Relaxed crystal structures

PaFe2Al (Fm-3m), relaxed in r2SCAN:
{"group": "Fm-3m", "cell": {"a": 6.369}, "sites": [["Fe", "8c", 0.25, 0.25, 0.25], ["Pa", "4a", 0, 0, 0], ["Al", "4b", 0.5, 0.5, 0.5]]}

TiFeAl2 (I4/mmm), relaxed in r2SCAN:
{"group": "I4/mmm", "cell": {"a": 4.452, "c": 5.734}, "sites": [["Ti", "2a", 0, 0, 0], ["Fe", "2b", 0, 0, 0.5], ["Al", "4d", 0, 0.5, 0.25]]}

Fe2TaAl (P3m1), relaxed in r2SCAN:
{"group": "P3m1", "cell": {"a": 4.851, "c": 7.92}, "sites": [["Al", "1b", "1/3", "2/3", 0.063], ["Ta", "1b", "1/3", "2/3", 0.4308], ["Ta", "1c", "2/3", "1/3", 0.5654], ["Ta", "1c", "2/3", "1/3", 0.9408], ["Al", "1a", 0, 0, 0.0005], ["Al", "1a", 0, 0, 0.5002], ["Fe", "3d", 0.8274, 0.1726, 0.249], ["Fe", "3d", 0.1721, 0.8279, 0.7529]]}

Fe2TaAl (Cm), relaxed in r2SCAN:
{"group": "Cm", "cell": {"a": 8.449, "b": 4.842, "c": 8.013, "beta": 89.89}, "sites": [["Fe", "2a", 0.3333, 0, 0.063], ["Ta", "2a", 0.3334, 0, 0.4239], ["Ta", "2a", 0.6683, 0, 0.5604], ["Ta", "2a", 0.665, 0, 0.9441], ["Al", "2a", -0.0081, 0, 0.0031], ["Al", "2a", -0.0021, 0, 0.4963], ["Fe", "2a", 0.826, 0, 0.2499], ["Fe", "4b", 0.584, 0.2426, 0.2457], ["Al", "2a", 0.1784, 0, 0.7507], ["Fe", "4b", 0.422, 0.244, 0.7501]]}
